Relaxed structures from a DFT study of Co on In's site in In2O3 (Ia-3)

They can include metastable forms and reference structures, such as a clean host or a free molecule. Learned potentials proposed many of the starting structures, and made any amorphous part.

A periodic cell (CoIn63O96, charge -1, net moment 3 μB), relaxed in DD-r2SCAN (23.2% exact exchange):
160
Lattice="-10.079 0 10.079 -10.079 0 -10.079 0 -10.079 -10.079" pbc="T T T"
In -10.45 -10.068 -17.677
O -8.895 -8.98 -16.678
O -11.642 -8.889 -16.212
In -10.087 -7.568 -15.468
In -7.56 -9.737 -15.118
O -13.563 -8.893 -14.008
O -8.974 -8.521 -13.929
O -11.184 -6.598 -13.93
O -6.225 -8.98 -13.558
In -4.67 -10.068 -12.559
In -12.6 -7.558 -12.601
In -7.552 -7.565 -12.596
In -10.425 -5.037 -12.599
O -11.27 -8.974 -11.638
O -8.891 -6.146 -11.638
O -14.013 -8.52 -11.265
O -3.932 -8.523 -11.276
O -6.148 -6.597 -11.263
O -11.181 -3.487 -11.268
O -8.527 -8.892 -11.185
O -11.639 -6.232 -11.184
In -10.078 -7.557 -10.423
Co -2.521 -9.771 -10.078
In -12.6 -9.734 -10.078
In -7.556 -5.383 -10.075
In -12.6 -4.697 -10.079
In -15.121 -7.557 -9.734
In -5.008 -7.589 -9.748
In -10.104 -2.493 -9.733
O -16.672 -8.892 -8.972
O -6.611 -8.891 -8.975
O -13.56 -6.232 -8.972
O -3.486 -6.212 -8.973
O -8.529 -3.848 -8.977
O -11.645 -1.177 -8.983
O -11.186 -8.52 -8.892
O -1.109 -8.523 -8.881
O -8.977 -6.597 -8.89
O -14.018 -3.487 -8.889
O -13.929 -8.974 -8.519
O -3.853 -8.971 -8.53
O -6.227 -6.152 -8.524
O -16.308 -6.146 -8.519
O -11.275 -3.941 -8.522
O -8.882 -1.101 -8.519
In -5.361 -10.069 -7.575
In -17.647 -7.565 -7.561
In -12.599 -7.558 -7.556
In -7.555 -7.561 -7.563
In -2.523 -7.586 -7.593
In -14.774 -5.037 -7.558
In -9.741 -5.037 -7.563
In -4.698 -5.048 -7.562
In -12.6 -2.494 -7.583
In -7.564 -2.52 -7.562
O -8.893 -8.972 -6.597
O -11.268 -6.147 -6.595
O -1.193 -6.149 -6.602
O -16.309 -3.936 -6.594
O -6.228 -3.934 -6.598
O -13.933 -1.108 -6.586
O -16.225 -8.521 -6.228
O -6.15 -8.522 -6.226
O -14.015 -6.598 -6.227
O -3.93 -6.599 -6.23
O -8.973 -3.485 -6.227
O -11.185 -1.556 -6.226
O -11.636 -8.893 -6.149
O -18.602 -6.231 -6.144
O -8.522 -6.228 -6.147
O -3.484 -3.85 -6.147
O -13.556 -3.848 -6.149
O -6.598 -1.191 -6.145
In -10.081 -7.559 -5.376
In -15.116 -2.52 -5.383
In -5.038 -2.519 -5.377
In -7.56 -9.74 -5.039
In -12.603 -5.384 -5.032
In -2.517 -5.384 -5.046
In -17.639 -4.701 -5.039
In -7.56 -4.699 -5.039
In -12.596 -0.343 -5.042
In -15.112 -7.568 -4.689
In -5.039 -7.559 -4.702
In -10.082 -2.519 -4.701
O -13.557 -8.889 -3.945
O -8.97 -8.522 -3.852
O -16.676 -6.231 -3.934
O -6.598 -6.228 -3.931
O -11.636 -3.85 -3.931
O -1.564 -3.848 -3.929
O -6.147 -3.485 -3.851
O -3.935 -1.556 -3.852
O -8.522 -1.191 -3.933
O -11.19 -6.599 -3.848
O -16.225 -3.483 -3.85
O -14.013 -1.559 -3.846
O -6.227 -8.972 -3.481
O -13.927 -6.149 -3.476
O -3.852 -6.147 -3.483
O -18.969 -3.936 -3.484
O -8.892 -3.934 -3.48
O -11.268 -1.105 -3.478
In -9.759 -10.069 -2.503
In -12.597 -7.586 -2.485
In -7.565 -7.561 -2.515
In -15.458 -5.046 -2.517
In -10.422 -5.048 -2.516
In -5.379 -5.037 -2.515
In -17.643 -2.518 -2.519
In -12.598 -2.519 -2.519
In -7.556 -2.52 -2.515
In -2.52 -2.494 -2.495
In -14.778 0.001 -2.52
In -9.736 0 -2.521
O -8.893 -6.152 -1.554
O -13.932 -3.928 -1.558
O -3.845 -3.941 -1.556
O -16.306 -1.107 -1.558
O -6.238 -1.101 -1.559
O -11.267 -8.971 -1.548
O -6.143 -6.597 -1.188
O -11.185 -3.474 -1.188
O -19.053 -1.56 -1.19
O -8.977 -1.557 -1.188
O -8.509 -8.891 -1.103
O -11.634 -6.212 -1.105
O -16.676 -3.85 -1.107
O -6.591 -3.848 -1.101
O -13.561 -1.186 -1.104
O -3.475 -1.178 -1.095
In -10.112 -7.589 -0.33
In -15.12 -2.519 -0.343
In -5.016 -2.493 -0.345
In -7.564 -5.383 -0.003
In -12.6 -4.696 0.001
In -17.642 -0.344 0.001
In -7.557 -0.344 0
In -10.079 -2.519 0.344
O -8.523 -3.85 1.107
O -11.638 -1.186 1.105
O -8.972 -6.597 1.185
O -14.014 -3.474 1.189
O -16.222 -1.557 1.189
O -6.146 -1.56 1.191
O -11.267 -3.928 1.559
O -8.893 -1.107 1.559
In -9.741 -5.046 2.518
In -12.601 -2.519 2.52
In -7.556 -2.518 2.52
In -15.463 0 2.522
In -10.421 0.001 2.521
O -13.931 -1.105 3.479
O -11.186 -1.559 3.847
O -8.974 -3.483 3.851
O -6.594 -1.187 3.931
In -12.603 -0.343 5.043
In -10.083 -2.52 5.383
O -8.526 -1.187 6.149
O -11.266 -1.108 6.587

A periodic cell (CoIn63O96, charge +1, net moment 1 μB), relaxed in r2SCAN:
160
Lattice="-10.1569 0 10.1569 -10.1569 0 -10.1569 0 -10.1569 -10.1569" pbc="T T T"
O -8.976 -9.058 -16.802
O -11.734 -9.011 -16.346
In -10.152 -7.628 -15.575
In -7.616 -9.813 -15.235
O -13.668 -8.975 -14.136
O -9.038 -8.589 -14.037
O -11.273 -6.653 -14.037
O -6.274 -9.037 -13.672
In -14.896 -10.152 -12.706
In -4.735 -10.148 -12.703
In -12.696 -7.618 -12.696
In -7.615 -7.621 -12.692
In -10.497 -5.083 -12.685
O -11.358 -9.049 -11.74
O -8.959 -6.198 -11.724
O -14.12 -8.582 -11.354
O -6.199 -6.642 -11.351
O -8.594 -8.962 -11.276
O -3.966 -8.588 -11.344
O -11.725 -6.26 -11.255
O -11.268 -3.502 -11.302
In -10.157 -7.62 -10.501
In -12.698 -9.811 -10.163
In -7.636 -5.417 -10.151
In -2.567 -9.829 -10.131
In -12.661 -4.69 -10.117
In -15.241 -7.607 -9.816
In -5.088 -7.61 -9.812
In -10.196 -2.504 -9.768
O -16.811 -8.959 -9.041
O -6.648 -8.969 -9.044
O -1.126 -8.655 -8.959
O -11.28 -8.586 -8.965
O -3.507 -6.28 -9.035
O -13.659 -6.224 -9.045
O -8.655 -3.881 -9.031
O -9.06 -6.634 -8.948
O -13.951 -3.34 -8.864
O -11.896 -1.292 -8.872
O -14.044 -9.014 -8.587
O -3.89 -9.038 -8.567
O -16.417 -6.178 -8.589
O -6.285 -6.188 -8.585
O -9.012 -1.111 -8.579
O -11.449 -3.794 -8.418
In -14.847 -5.04 -7.652
In -15.582 -10.151 -7.619
In -17.775 -7.618 -7.617
In -12.695 -7.611 -7.622
In -7.618 -7.618 -7.617
In -2.541 -7.624 -7.613
In -9.829 -5.053 -7.589
In -4.735 -5.078 -7.614
Co -12.697 -2.539 -7.617
In -7.624 -2.535 -7.616
In -10.546 -0.039 -7.582
O -13.944 -1.285 -6.816
O -11.346 -6.198 -6.667
O -16.381 -3.968 -6.655
O -8.952 -9.047 -6.649
O -1.192 -6.222 -6.647
O -6.281 -3.957 -6.65
O -13.497 -3.786 -6.362
O -11.442 -1.738 -6.37
O -16.344 -8.574 -6.278
O -6.176 -8.602 -6.287
O -14.11 -6.581 -6.275
O -3.956 -6.649 -6.269
O -9.038 -3.489 -6.267
O -11.729 -8.955 -6.2
O -18.739 -6.276 -6.194
O -8.588 -6.266 -6.191
O -3.504 -3.882 -6.189
O -6.649 -1.192 -6.201
In -15.197 -2.574 -5.466
In -10.148 -7.625 -5.422
In -5.078 -2.536 -5.422
In -7.6 -9.819 -5.083
In -12.669 -5.407 -5.103
In -2.538 -5.425 -5.072
In -17.765 -4.738 -5.073
In -7.611 -4.734 -5.069
In -12.732 -0.388 -5.117
In -15.23 -7.6 -4.74
In -5.079 -7.616 -4.733
In -10.183 -2.567 -4.749
O -13.665 -8.951 -3.968
O -16.804 -6.277 -3.959
O -6.642 -6.273 -3.958
O -11.747 -3.89 -3.959
O -8.602 -1.208 -3.98
O -9.037 -8.594 -3.883
O -11.27 -6.647 -3.89
O -1.57 -3.887 -3.935
O -16.334 -3.511 -3.896
O -6.189 -3.507 -3.872
O -14.125 -1.577 -3.932
O -3.957 -1.572 -3.876
O -11.355 -1.126 -3.576
O -6.277 -9.038 -3.51
O -14.027 -6.176 -3.523
O -3.879 -6.187 -3.495
O -19.117 -3.963 -3.503
O -8.97 -3.966 -3.509
In -9.819 -0.006 -2.556
In -12.697 -7.618 -2.539
In -7.621 -7.615 -2.542
In -15.58 -5.079 -2.536
In -10.501 -5.088 -2.531
In -5.417 -5.073 -2.521
In -17.775 -2.539 -2.539
In -12.701 -2.54 -2.545
In -7.618 -2.539 -2.539
In -2.535 -2.538 -2.532
O -11.366 -9.06 -1.555
O -8.962 -6.199 -1.562
O -14.044 -3.955 -1.57
O -16.433 -1.116 -1.574
O -6.266 -1.112 -1.568
O -3.881 -3.953 -1.501
O -6.198 -6.646 -1.198
O -11.279 -3.507 -1.201
O -19.216 -1.568 -1.181
O -9.047 -1.572 -1.205
O -8.589 -8.959 -1.118
O -11.728 -6.284 -1.109
O -16.819 -3.878 -1.108
O -6.634 -3.87 -1.097
O -13.666 -1.192 -1.143
O -3.489 -1.189 -1.119
In -10.163 -7.635 -0.338
In -15.242 -2.538 -0.345
In -5.053 -2.511 -0.328
In -7.62 -5.423 0
In -12.7 -4.735 0.001
In -17.785 -0.34 -0.004
In -7.625 -0.345 -0.009
In -10.158 -2.543 0.345
O -8.587 -3.887 1.124
O -11.732 -1.196 1.112
O -9.049 -6.662 1.201
O -14.124 -3.505 1.197
O -16.379 -1.569 1.192
O -6.198 -1.589 1.189
O -11.354 -3.967 1.575
O -8.956 -1.121 1.573
In -9.811 -5.085 2.541
In -12.697 -2.539 2.54
In -7.612 -2.544 2.539
In -10.501 -0.001 2.536
In -5.407 -0.026 2.512
O -14.039 -1.112 3.505
O -9.014 -3.509 3.887
O -11.269 -1.574 3.883
O -6.581 -1.198 3.954
In -12.693 -0.344 5.078
In -10.151 -2.541 5.425
O -8.574 -1.201 6.188
O -11.349 -1.123 6.65
In -9.813 0 7.616

A periodic cell (CoIn63O96, net moment 4 μB), relaxed in r2SCAN:
160
Lattice="-10.1569 0 10.1569 -10.1569 0 -10.1569 0 -10.1569 -10.1569" pbc="T T T"
In -10.535 -10.122 -17.799
O -8.988 -9.043 -16.812
O -11.823 -8.898 -16.441
In -10.191 -7.632 -15.613
In -7.629 -9.812 -15.236
O -13.658 -8.963 -14.111
O -9.053 -8.585 -14.051
O -11.268 -6.657 -14.052
O -6.278 -9.042 -13.664
In -9.815 -10.154 -12.699
In -12.697 -7.615 -12.698
In -7.618 -7.618 -12.695
In -10.501 -5.079 -12.702
O -11.354 -9.037 -11.726
O -8.959 -6.194 -11.727
O -14.118 -8.585 -11.353
O -11.273 -3.506 -11.353
O -8.585 -8.959 -11.273
O -3.969 -8.579 -11.339
O -6.184 -6.651 -11.34
O -11.727 -6.272 -11.28
In -10.155 -7.616 -10.502
In -12.696 -9.812 -10.156
In -7.608 -5.424 -10.155
In -12.695 -4.731 -10.158
In -2.566 -9.78 -10.123
In -15.237 -7.618 -9.811
In -5.046 -7.604 -9.777
In -10.157 -2.531 -9.812
O -16.807 -8.962 -9.036
O -6.631 -8.957 -9.04
O -11.271 -8.584 -8.959
O -9.029 -6.648 -8.961
O -13.663 -6.275 -9.042
O -3.414 -6.338 -8.95
O -8.584 -3.882 -9.041
O -14.116 -3.507 -8.961
O -11.733 -1.176 -9.046
O -1.199 -8.502 -8.909
O -14.04 -9.043 -8.583
O -16.432 -6.196 -8.586
O -6.249 -6.193 -8.579
O -11.351 -3.951 -8.585
O -8.97 -1.106 -8.586
O -3.845 -8.98 -8.515
In -5.405 -10.14 -7.612
In -17.779 -7.617 -7.616
In -12.697 -7.618 -7.617
In -7.615 -7.619 -7.618
Co -2.54 -7.618 -7.617
In -14.89 -5.077 -7.618
In -9.811 -5.076 -7.619
In -4.702 -5.114 -7.591
In -12.694 -2.533 -7.617
In -7.618 -2.54 -7.617
O -1.235 -6.256 -6.719
O -11.354 -6.193 -6.651
O -14.042 -1.125 -6.652
O -8.962 -9.04 -6.648
O -16.434 -3.965 -6.648
O -6.267 -3.973 -6.648
O -16.365 -8.587 -6.273
O -6.202 -8.581 -6.272
O -14.123 -6.652 -6.275
O -3.881 -6.734 -6.325
O -9.045 -3.504 -6.276
O -11.273 -1.535 -6.279
O -11.731 -8.961 -6.192
O -18.763 -6.279 -6.194
O -8.587 -6.274 -6.198
O -13.662 -3.882 -6.197
O -3.504 -3.903 -6.188
O -6.653 -1.197 -6.193
In -10.157 -7.618 -5.423
In -15.238 -2.54 -5.422
In -5.08 -2.548 -5.422
In -7.618 -9.813 -5.075
In -2.514 -5.456 -5.111
In -12.698 -5.424 -5.078
In -17.782 -4.738 -5.081
In -7.618 -4.734 -5.078
In -12.706 -0.321 -5.101
In -5.058 -7.625 -4.755
In -15.239 -7.62 -4.732
In -10.162 -2.529 -4.738
O -13.667 -8.964 -3.954
O -16.809 -6.277 -3.961
O -6.642 -6.281 -3.972
O -11.728 -3.878 -3.966
O -1.571 -3.892 -3.97
O -8.589 -1.198 -3.961
O -9.044 -8.587 -3.877
O -11.275 -6.651 -3.881
O -16.352 -3.512 -3.881
O -6.197 -3.508 -3.88
O -14.118 -1.567 -3.885
O -3.964 -1.573 -3.881
O -6.27 -9.039 -3.51
O -14.04 -6.199 -3.508
O -3.879 -6.195 -3.537
O -19.116 -3.962 -3.507
O -8.963 -3.961 -3.511
O -11.361 -1.105 -3.518
In -9.818 -10.153 -2.529
In -12.697 -7.621 -2.536
In -7.618 -7.618 -2.539
In -15.579 -5.082 -2.535
In -10.503 -5.076 -2.539
In -5.419 -5.082 -2.548
In -17.773 -2.538 -2.54
In -12.697 -2.54 -2.539
In -7.621 -2.541 -2.537
In -2.54 -2.539 -2.538
In -14.891 -0.003 -2.538
In -4.736 0 -2.532
O -8.967 -6.197 -1.567
O -14.032 -3.974 -1.559
O -3.881 -3.965 -1.574
O -16.431 -1.118 -1.566
O -6.278 -1.117 -1.57
O -11.358 -9.041 -1.54
O -6.193 -6.649 -1.2
O -11.276 -3.512 -1.192
O -19.197 -1.57 -1.197
O -9.042 -1.567 -1.196
O -8.595 -8.955 -1.105
O -11.735 -6.273 -1.122
O -16.805 -3.881 -1.116
O -6.646 -3.883 -1.118
O -13.666 -1.201 -1.111
O -3.509 -1.187 -1.107
In -10.179 -7.611 -0.322
In -15.232 -2.55 -0.339
In -5.079 -2.538 -0.344
In -7.619 -5.423 -0.002
In -12.688 -4.758 0.024
In -17.776 -0.345 0.001
In -7.612 -0.341 0.004
In -10.156 -2.539 0.345
O -8.591 -3.887 1.119
O -11.732 -1.197 1.12
O -9.035 -6.655 1.195
O -14.121 -3.544 1.202
O -16.349 -1.575 1.199
O -6.189 -1.564 1.201
O -11.352 -3.954 1.575
O -8.96 -1.114 1.571
In -9.832 -5.096 2.535
In -12.699 -2.546 2.54
In -7.618 -2.539 2.54
In -15.583 -0.003 2.542
In -10.504 -0.002 2.541
O -14.043 -1.128 3.508
O -9.048 -3.515 3.879
O -11.278 -1.572 3.884
O -6.646 -1.192 3.961
In -12.699 -0.348 5.081
In -10.158 -2.541 5.424
O -8.59 -1.196 6.198
O -11.356 -1.114 6.653

A periodic cell (CoIn63O96, charge -1, net moment 3 μB), relaxed in r2SCAN:
160
Lattice="-10.1569 0 10.1569 -10.1569 0 -10.1569 0 -10.1569 -10.1569" pbc="T T T"
In -10.534 -10.145 -17.815
O -8.966 -9.048 -16.809
O -11.733 -8.959 -16.34
In -10.165 -7.627 -15.589
In -7.618 -9.812 -15.235
O -13.667 -8.962 -14.114
O -9.042 -8.585 -14.038
O -11.272 -6.65 -14.039
O -6.271 -9.048 -13.661
In -14.892 -10.156 -12.696
In -4.703 -10.145 -12.655
In -12.698 -7.616 -12.699
In -7.61 -7.623 -12.693
In -10.506 -5.076 -12.696
O -11.355 -9.041 -11.729
O -8.96 -6.196 -11.73
O -14.12 -8.584 -11.351
O -3.949 -8.597 -11.354
O -11.268 -3.513 -11.354
O -8.59 -8.962 -11.273
O -6.195 -6.651 -11.349
O -11.73 -6.278 -11.273
In -10.156 -7.616 -10.505
In -12.697 -9.809 -10.156
Co -2.54 -9.849 -10.156
In -7.613 -5.426 -10.153
In -12.697 -4.732 -10.156
In -15.238 -7.616 -9.808
In -5.044 -7.65 -9.825
In -10.184 -2.51 -9.808
O -11.744 -1.177 -9.059
O -16.804 -8.962 -9.04
O -6.66 -8.961 -9.043
O -11.274 -8.584 -8.962
O -1.131 -8.597 -8.959
O -9.044 -6.65 -8.96
O -13.664 -6.278 -9.04
O -3.512 -6.26 -9.041
O -8.594 -3.879 -9.045
O -14.125 -3.513 -8.959
O -14.039 -9.041 -8.584
O -3.874 -9.048 -8.607
O -16.434 -6.195 -8.583
O -6.272 -6.203 -8.59
O -11.36 -3.967 -8.587
O -8.954 -1.111 -8.585
In -2.544 -7.647 -7.653
In -10.502 -10.156 -7.616
In -5.4 -10.147 -7.635
In -17.784 -7.623 -7.62
In -12.696 -7.616 -7.614
In -7.613 -7.619 -7.621
In -14.888 -5.076 -7.616
In -9.816 -5.076 -7.623
In -4.733 -5.087 -7.621
In -12.699 -2.511 -7.643
In -7.623 -2.539 -7.622
O -1.201 -6.199 -6.655
O -6.275 -3.962 -6.651
O -8.962 -9.039 -6.649
O -11.354 -6.195 -6.647
O -16.433 -3.965 -6.647
O -14.042 -1.117 -6.638
O -16.352 -8.585 -6.275
O -6.197 -8.587 -6.273
O -3.959 -6.653 -6.277
O -14.122 -6.65 -6.274
O -9.041 -3.51 -6.274
O -11.273 -1.569 -6.275
O -11.727 -8.962 -6.198
O -18.745 -6.278 -6.193
O -8.586 -6.275 -6.197
O -13.659 -3.879 -6.199
O -3.509 -3.882 -6.197
O -6.65 -1.199 -6.195
In -10.158 -7.617 -5.418
In -15.232 -2.539 -5.425
In -5.077 -2.538 -5.419
In -7.618 -9.815 -5.078
In -12.7 -5.426 -5.07
In -2.537 -5.426 -5.086
In -17.775 -4.736 -5.078
In -7.618 -4.734 -5.078
In -12.693 -0.345 -5.08
In -15.229 -7.627 -4.724
In -5.079 -7.617 -4.738
In -10.16 -2.538 -4.737
O -13.66 -8.959 -3.973
O -16.806 -6.277 -3.963
O -6.651 -6.275 -3.959
O -11.728 -3.882 -3.959
O -1.578 -3.879 -3.957
O -8.587 -1.199 -3.961
O -9.04 -8.587 -3.883
O -11.278 -6.653 -3.879
O -16.352 -3.508 -3.881
O -6.196 -3.51 -3.882
O -14.119 -1.572 -3.877
O -3.964 -1.569 -3.881
O -6.275 -9.039 -3.507
O -14.036 -6.199 -3.501
O -3.883 -6.195 -3.509
O -19.118 -3.965 -3.509
O -8.962 -3.962 -3.505
O -11.354 -1.116 -3.504
In -9.837 -10.147 -2.521
In -12.693 -7.647 -2.503
In -7.624 -7.619 -2.535
In -15.578 -5.085 -2.537
In -10.504 -5.087 -2.535
In -5.421 -5.076 -2.533
In -17.78 -2.537 -2.539
In -12.695 -2.539 -2.538
In -7.614 -2.539 -2.534
In -2.538 -2.511 -2.513
In -9.81 0 -2.54
O -8.965 -6.203 -1.566
O -14.041 -3.957 -1.572
O -3.876 -3.967 -1.569
O -16.431 -1.117 -1.571
O -6.283 -1.111 -1.571
O -11.363 -9.048 -1.549
O -6.193 -6.65 -1.196
O -11.273 -3.5 -1.196
O -19.199 -1.573 -1.198
O -9.044 -1.57 -1.195
O -8.577 -8.962 -1.113
O -11.725 -6.26 -1.115
O -16.806 -3.882 -1.117
O -6.643 -3.878 -1.11
O -13.665 -1.193 -1.115
O -3.493 -1.177 -1.097
In -10.193 -7.65 -0.331
In -15.237 -2.539 -0.346
In -5.053 -2.51 -0.348
In -7.624 -5.426 -0.003
In -12.697 -4.732 0
In -17.78 -0.347 0
In -7.614 -0.347 0.001
In -10.157 -2.539 0.347
O -8.588 -3.882 1.118
O -11.729 -1.193 1.116
O -9.042 -6.651 1.193
O -14.121 -3.5 1.197
O -16.35 -1.57 1.196
O -6.195 -1.573 1.199
O -11.353 -3.957 1.573
O -8.963 -1.117 1.572
In -9.816 -5.085 2.538
In -12.699 -2.539 2.539
In -7.614 -2.537 2.54
In -15.584 0 2.541
O -14.04 -1.116 3.505
O -9.042 -3.508 3.882
O -11.275 -1.572 3.878
O -6.645 -1.194 3.959
In -12.701 -0.345 5.081
In -10.162 -2.539 5.426
O -8.592 -1.194 6.199
O -11.352 -1.117 6.639
